Relaxed structures from a DFT study of CH3CH2CHC adsorbed on Si-terminated C49-TiSi2(021) (axes a < c < b)

They can include metastable forms and reference structures, such as a clean host or a free molecule. Learned potentials proposed many of the starting structures, and made any amorphous part.

A slab (C4H6Si60Ti30), relaxed in rev-vdW-DF2 with the first 50 atoms held:
100
Lattice="11.7086 0 0 -1.6479 11.592 0 0 0 27.5" pbc="T T F"
Si 1.822 2.099 6
Si 10.859 4.418 6
Si 8.188 6.736 6
Si 5.517 9.055 6
Si 2.845 11.373 6
Si 8.806 2.053 6.371
Si 6.135 4.371 6.371
Si 3.464 6.689 6.371
Si 0.793 9.008 6.371
Si 9.83 11.326 6.371
Ti 7.108 0.096 7.026
Ti 4.437 2.414 7.026
Ti 1.766 4.732 7.026
Ti -0.906 7.051 7.026
Ti 8.132 9.369 7.026
Ti 11.299 2.226 7.299
Ti 8.627 4.544 7.299
Ti 5.956 6.863 7.299
Ti 3.285 9.181 7.299
Ti 0.614 11.499 7.299
Si 9.6 0.269 7.954
Si 6.929 2.587 7.954
Si 4.258 4.906 7.954
Si 1.586 7.224 7.954
Si -1.085 9.543 7.954
Si 4.876 0.222 8.325
Si 2.205 2.541 8.325
Si -0.466 4.859 8.325
Si 8.571 7.177 8.325
Si 5.9 9.496 8.325
Si 0.732 0.844 9.162
Si 9.77 3.162 9.162
Si 7.098 5.481 9.162
Si 4.427 7.799 9.162
Si 1.756 10.117 9.162
Si 7.717 0.797 9.533
Si 5.045 3.115 9.533
Si 2.374 5.434 9.533
Si -0.297 7.752 9.533
Si 8.74 10.07 9.533
Ti 3.347 1.158 10.188
Ti 0.676 3.477 10.188
Ti 9.713 5.795 10.188
Ti 7.042 8.114 10.188
Ti 4.371 10.432 10.188
Ti 10.209 0.97 10.46
Ti 7.538 3.289 10.46
Ti 4.866 5.607 10.46
Ti 2.195 7.926 10.46
Ti -0.476 10.244 10.46
Si 5.839 1.351 11.119
Si 3.171 3.652 11.13
Si 0.501 5.97 11.128
Si 9.553 8.29 11.117
Si 6.865 10.607 11.151
Si 1.158 1.33 11.517
Si 10.192 3.652 11.517
Si 7.509 5.958 11.51
Si 4.802 8.228 11.482
Si 2.169 10.594 11.507
Si 8.718 1.966 12.322
Si 6.04 4.271 12.327
Si 0.707 8.899 12.325
Si 9.756 11.225 12.319
Si 3.355 6.564 12.358
Si 3.924 1.818 12.806
Si 1.26 4.147 12.801
Si 10.294 6.456 12.792
Si 7.687 8.76 12.803
Si 4.925 11.159 12.796
Ti 11.261 2.182 13.34
Ti 8.572 4.504 13.342
Ti 0.581 11.436 13.339
Ti 5.892 6.832 13.364
Ti 3.265 9.113 13.359
Ti 6.457 2.067 13.605
Ti 3.794 4.342 13.582
Ti 1.094 6.685 13.582
Ti 10.176 9.001 13.602
Ti 7.532 11.374 13.573
Si 5.852 9.435 14.229
Si 4.777 0.159 14.372
Si 2.119 2.444 14.352
Si -0.55 4.761 14.35
Si 8.543 7.059 14.363
Si 8.892 2.165 14.638
Si 0.902 9.077 14.65
Si 9.93 11.426 14.634
Si 6.19 4.49 14.651
Si 3.504 6.726 14.743
C 4.648 8.157 14.934
C 5.294 8.937 16.03
H 6.82 7.503 16.518
H 4.672 9.734 16.47
H 7.858 9.754 16.914
C 6.245 8.302 17.018
C 7.192 9.307 17.67
H 5.633 7.802 17.794
H 6.636 10.123 18.155
H 7.82 8.823 18.431

A slab (C4H6Si60Ti30), relaxed in rev-vdW-DF2 with the first 50 atoms held:
100
Lattice="11.7086 0 0 -1.6479 11.592 0 0 0 27.5" pbc="T T F"
Si 1.822 2.099 6
Si 10.859 4.418 6
Si 8.188 6.736 6
Si 5.517 9.055 6
Si 2.845 11.373 6
Si 8.806 2.053 6.371
Si 6.135 4.371 6.371
Si 3.464 6.689 6.371
Si 0.793 9.008 6.371
Si 9.83 11.326 6.371
Ti 7.108 0.096 7.026
Ti 4.437 2.414 7.026
Ti 1.766 4.732 7.026
Ti -0.906 7.051 7.026
Ti 8.132 9.369 7.026
Ti 11.299 2.226 7.299
Ti 8.627 4.544 7.299
Ti 5.956 6.863 7.299
Ti 3.285 9.181 7.299
Ti 0.614 11.499 7.299
Si 9.6 0.269 7.954
Si 6.929 2.587 7.954
Si 4.258 4.906 7.954
Si 1.586 7.224 7.954
Si -1.085 9.543 7.954
Si 4.876 0.222 8.325
Si 2.205 2.541 8.325
Si -0.466 4.859 8.325
Si 8.571 7.177 8.325
Si 5.9 9.496 8.325
Si 0.732 0.844 9.162
Si 9.77 3.162 9.162
Si 7.098 5.481 9.162
Si 4.427 7.799 9.162
Si 1.756 10.117 9.162
Si 7.717 0.797 9.533
Si 5.045 3.115 9.533
Si 2.374 5.434 9.533
Si -0.297 7.752 9.533
Si 8.74 10.07 9.533
Ti 3.347 1.158 10.188
Ti 0.676 3.477 10.188
Ti 9.713 5.795 10.188
Ti 7.042 8.114 10.188
Ti 4.371 10.432 10.188
Ti 10.209 0.97 10.46
Ti 7.538 3.289 10.46
Ti 4.866 5.607 10.46
Ti 2.195 7.926 10.46
Ti -0.476 10.244 10.46
Si 5.846 1.339 11.134
Si 3.178 3.656 11.129
Si 0.497 5.977 11.138
Si 9.535 8.298 11.132
Si 6.866 10.61 11.134
Si 1.141 1.314 11.504
Si 10.181 3.628 11.508
Si 7.506 5.959 11.511
Si 4.839 8.273 11.504
Si 2.17 10.591 11.524
Si 8.717 1.932 12.324
Si 6.032 4.266 12.323
Si 3.342 6.592 12.335
Si 9.752 11.196 12.343
Si 0.712 8.912 12.355
Si 10.245 6.448 12.749
Si 3.934 1.838 12.812
Si 1.279 4.149 12.792
Si 7.62 8.78 12.801
Si 4.964 11.108 12.812
Ti 11.265 2.165 13.331
Ti 8.567 4.476 13.323
Ti 5.891 6.814 13.318
Ti 3.284 9.126 13.339
Ti 0.564 11.476 13.343
Ti 6.473 2.063 13.61
Ti 3.787 4.383 13.613
Ti 7.508 11.309 13.619
Ti 1.002 6.71 13.665
Ti 10.193 8.92 13.657
Si -0.573 4.685 14.249
Si 8.412 7.057 14.324
Si 4.829 0.165 14.375
Si 2.125 2.458 14.355
Si 5.829 9.401 14.354
Si 8.896 2.125 14.642
Si 6.209 4.483 14.64
Si 3.498 6.808 14.647
Si 1.044 9.285 14.741
Si 9.951 11.384 14.662
C -0.205 7.99 15.131
C -0.212 6.925 16.013
H 10.542 6.384 16.13
H 1.541 4.72 16.7
H 1.694 7.223 16.964
C 0.745 6.697 17.156
C 0.994 5.23 17.507
H 0.045 4.694 17.663
H 0.282 7.199 18.03
H 1.585 5.144 18.429

A slab (C4H6Si60Ti30), relaxed in rev-vdW-DF2 with the first 50 atoms held:
100
Lattice="11.7086 0 0 -1.6479 11.592 0 0 0 27.5" pbc="T T F"
Si 1.822 2.099 6
Si 10.859 4.418 6
Si 8.188 6.736 6
Si 5.517 9.055 6
Si 2.845 11.373 6
Si 8.806 2.053 6.371
Si 6.135 4.371 6.371
Si 3.464 6.689 6.371
Si 0.793 9.008 6.371
Si 9.83 11.326 6.371
Ti 7.108 0.096 7.026
Ti 4.437 2.414 7.026
Ti 1.766 4.732 7.026
Ti -0.906 7.051 7.026
Ti 8.132 9.369 7.026
Ti 11.299 2.226 7.299
Ti 8.627 4.544 7.299
Ti 5.956 6.863 7.299
Ti 3.285 9.181 7.299
Ti 0.614 11.499 7.299
Si 9.6 0.269 7.954
Si 6.929 2.587 7.954
Si 4.258 4.906 7.954
Si 1.586 7.224 7.954
Si -1.085 9.543 7.954
Si 4.876 0.222 8.325
Si 2.205 2.541 8.325
Si -0.466 4.859 8.325
Si 8.571 7.177 8.325
Si 5.9 9.496 8.325
Si 0.732 0.844 9.162
Si 9.77 3.162 9.162
Si 7.098 5.481 9.162
Si 4.427 7.799 9.162
Si 1.756 10.117 9.162
Si 7.717 0.797 9.533
Si 5.045 3.115 9.533
Si 2.374 5.434 9.533
Si -0.297 7.752 9.533
Si 8.74 10.07 9.533
Ti 3.347 1.158 10.188
Ti 0.676 3.477 10.188
Ti 9.713 5.795 10.188
Ti 7.042 8.114 10.188
Ti 4.371 10.432 10.188
Ti 10.209 0.97 10.46
Ti 7.538 3.289 10.46
Ti 4.866 5.607 10.46
Ti 2.195 7.926 10.46
Ti -0.476 10.244 10.46
Si 5.843 1.337 11.128
Si 3.173 3.654 11.128
Si 0.506 5.97 11.13
Si 9.537 8.289 11.145
Si 6.862 10.614 11.129
Si 1.152 1.331 11.517
Si 10.173 3.644 11.519
Si 7.493 5.934 11.512
Si 4.846 8.266 11.516
Si 2.178 10.601 11.517
Si 8.711 1.951 12.332
Si 6.022 4.24 12.321
Si 3.376 6.581 12.336
Si 0.708 8.908 12.324
Si 9.743 11.229 12.324
Si 3.934 1.833 12.805
Si 1.258 4.138 12.808
Si 10.306 6.455 12.78
Si 7.613 8.794 12.775
Si 4.944 11.1 12.81
Ti 11.242 2.182 13.342
Ti 3.248 9.119 13.339
Ti 0.573 11.453 13.334
Ti 8.552 4.534 13.411
Ti 5.955 6.785 13.407
Ti 6.464 2.056 13.58
Ti 3.797 4.368 13.579
Ti 1.126 6.685 13.609
Ti 10.171 9.022 13.611
Ti 7.483 11.328 13.608
Si -0.526 4.751 14.343
Si 5.803 9.416 14.341
Si 4.791 0.141 14.358
Si 2.136 2.444 14.357
Si 8.586 7.193 14.424
Si 0.884 9.107 14.638
Si 9.916 11.43 14.638
Si 8.867 2.148 14.654
Si 3.56 6.76 14.658
Si 6.133 4.364 14.837
C 7.397 5.869 14.894
C 6.959 5.387 16.254
H 8.675 4.151 16.635
H 6.23 6.043 16.758
C 7.966 4.779 17.204
H 8.573 5.601 17.635
H 6.772 3.099 17.899
C 7.315 3.961 18.317
H 6.594 4.567 18.886
H 8.067 3.58 19.022

A slab (C4H6Si60Ti30), relaxed in rev-vdW-DF2 with the first 50 atoms held:
100
Lattice="11.7086 0 0 -1.6479 11.592 0 0 0 27.5" pbc="T T F"
Si 1.822 2.099 6
Si 10.859 4.418 6
Si 8.188 6.736 6
Si 5.517 9.055 6
Si 2.845 11.373 6
Si 8.806 2.053 6.371
Si 6.135 4.371 6.371
Si 3.464 6.689 6.371
Si 0.793 9.008 6.371
Si 9.83 11.326 6.371
Ti 7.108 0.096 7.026
Ti 4.437 2.414 7.026
Ti 1.766 4.732 7.026
Ti -0.906 7.051 7.026
Ti 8.132 9.369 7.026
Ti 11.299 2.226 7.299
Ti 8.627 4.544 7.299
Ti 5.956 6.863 7.299
Ti 3.285 9.181 7.299
Ti 0.614 11.499 7.299
Si 9.6 0.269 7.954
Si 6.929 2.587 7.954
Si 4.258 4.906 7.954
Si 1.586 7.224 7.954
Si -1.085 9.543 7.954
Si 4.876 0.222 8.325
Si 2.205 2.541 8.325
Si -0.466 4.859 8.325
Si 8.571 7.177 8.325
Si 5.9 9.496 8.325
Si 0.732 0.844 9.162
Si 9.77 3.162 9.162
Si 7.098 5.481 9.162
Si 4.427 7.799 9.162
Si 1.756 10.117 9.162
Si 7.717 0.797 9.533
Si 5.045 3.115 9.533
Si 2.374 5.434 9.533
Si -0.297 7.752 9.533
Si 8.74 10.07 9.533
Ti 3.347 1.158 10.188
Ti 0.676 3.477 10.188
Ti 9.713 5.795 10.188
Ti 7.042 8.114 10.188
Ti 4.371 10.432 10.188
Ti 10.209 0.97 10.46
Ti 7.538 3.289 10.46
Ti 4.866 5.607 10.46
Ti 2.195 7.926 10.46
Ti -0.476 10.244 10.46
Si 5.858 1.335 11.12
Si 0.498 5.986 11.119
Si 9.535 8.292 11.128
Si 6.864 10.608 11.13
Si 3.169 3.652 11.152
Si 1.105 1.275 11.482
Si 10.185 3.636 11.51
Si 7.524 5.968 11.517
Si 4.848 8.289 11.517
Si 2.169 10.594 11.507
Si 8.721 1.945 12.328
Si 6.062 4.271 12.321
Si 3.375 6.603 12.319
Si 0.698 8.908 12.326
Si 9.721 11.2 12.355
Si 3.988 1.811 12.798
Si 1.228 4.204 12.807
Si 10.286 6.465 12.789
Si 7.624 8.786 12.8
Si 4.942 11.096 12.806
Ti 8.596 4.485 13.342
Ti 5.918 6.82 13.34
Ti 3.226 9.14 13.34
Ti 11.28 2.158 13.364
Ti 0.548 11.471 13.359
Ti 6.481 2.047 13.605
Ti 3.836 4.421 13.572
Ti 1.113 6.704 13.604
Ti 10.159 8.979 13.582
Ti 7.459 11.323 13.581
Si 2.159 2.486 14.247
Si 8.488 7.08 14.349
Si 4.827 0.116 14.372
Si -0.582 4.817 14.359
Si 5.817 9.397 14.351
Si 6.235 4.472 14.637
Si 3.548 6.8 14.635
Si 8.92 2.123 14.653
Si 0.846 9.127 14.651
Si 9.86 11.368 14.737
C 1.044 1.119 14.93
C 1.729 1.856 16.037
H 2.585 1.325 16.485
H 0.241 3.348 16.5
C 0.943 2.681 17.032
H 11.135 1.169 17.462
H 1.636 3.333 17.589
C 0.163 1.786 18.002
H 0.836 1.107 18.547
H 11.326 2.392 18.739

A slab (C4H6Si60Ti30), relaxed in rev-vdW-DF2 with the first 50 atoms held:
100
Lattice="11.7086 0 0 -1.6479 11.592 0 0 0 27.5" pbc="T T F"
Si 1.822 2.099 6
Si 10.859 4.418 6
Si 8.188 6.736 6
Si 5.517 9.055 6
Si 2.845 11.373 6
Si 8.806 2.053 6.371
Si 6.135 4.371 6.371
Si 3.464 6.689 6.371
Si 0.793 9.008 6.371
Si 9.83 11.326 6.371
Ti 7.108 0.096 7.026
Ti 4.437 2.414 7.026
Ti 1.766 4.732 7.026
Ti -0.906 7.051 7.026
Ti 8.132 9.369 7.026
Ti 11.299 2.226 7.299
Ti 8.627 4.544 7.299
Ti 5.956 6.863 7.299
Ti 3.285 9.181 7.299
Ti 0.614 11.499 7.299
Si 9.6 0.269 7.954
Si 6.929 2.587 7.954
Si 4.258 4.906 7.954
Si 1.586 7.224 7.954
Si -1.085 9.543 7.954
Si 4.876 0.222 8.325
Si 2.205 2.541 8.325
Si -0.466 4.859 8.325
Si 8.571 7.177 8.325
Si 5.9 9.496 8.325
Si 0.732 0.844 9.162
Si 9.77 3.162 9.162
Si 7.098 5.481 9.162
Si 4.427 7.799 9.162
Si 1.756 10.117 9.162
Si 7.717 0.797 9.533
Si 5.045 3.115 9.533
Si 2.374 5.434 9.533
Si -0.297 7.752 9.533
Si 8.74 10.07 9.533
Ti 3.347 1.158 10.188
Ti 0.676 3.477 10.188
Ti 9.713 5.795 10.188
Ti 7.042 8.114 10.188
Ti 4.371 10.432 10.188
Ti 10.209 0.97 10.46
Ti 7.538 3.289 10.46
Ti 4.866 5.607 10.46
Ti 2.195 7.926 10.46
Ti -0.476 10.244 10.46
Si 5.847 1.333 11.138
Si 3.172 3.661 11.129
Si 0.503 5.976 11.134
Si 9.538 8.291 11.134
Si 6.873 10.608 11.132
Si 1.141 1.314 11.504
Si 10.18 3.639 11.524
Si 7.509 5.955 11.504
Si 4.843 8.27 11.511
Si 2.159 10.591 11.508
Si 6.056 4.237 12.335
Si 3.374 6.572 12.322
Si 0.686 8.903 12.324
Si 9.712 11.231 12.343
Si 8.724 1.959 12.355
Si 4.941 11.051 12.75
Si 3.928 1.85 12.792
Si 1.266 4.154 12.812
Si 10.3 6.478 12.812
Si 7.62 8.78 12.801
Ti 11.283 2.173 13.343
Ti 8.573 4.536 13.338
Ti 5.918 6.792 13.318
Ti 3.225 9.112 13.323
Ti 0.558 11.458 13.331
Ti 3.806 4.366 13.613
Ti 1.132 6.699 13.61
Ti 10.14 9.025 13.619
Ti 6.503 1.937 13.666
Ti 7.396 11.347 13.657
Si 4.718 0.092 14.25
Si 5.803 9.321 14.324
Si 2.136 2.45 14.355
Si -0.516 4.804 14.375
Si 8.487 7.094 14.354
Si 6.249 4.422 14.647
Si 3.565 6.779 14.64
Si 0.852 9.107 14.642
Si 9.048 2.342 14.74
Si 9.87 11.455 14.662
C 7.941 0.923 15.132
C 6.889 0.768 16.016
H 4.839 11.339 16.132
H 4.462 2.192 16.706
H 6.919 2.695 16.971
C 6.531 1.681 17.161
C 5.045 1.721 17.512
H 4.647 0.706 17.667
H 7.093 1.291 18.034
H 4.878 2.294 18.435
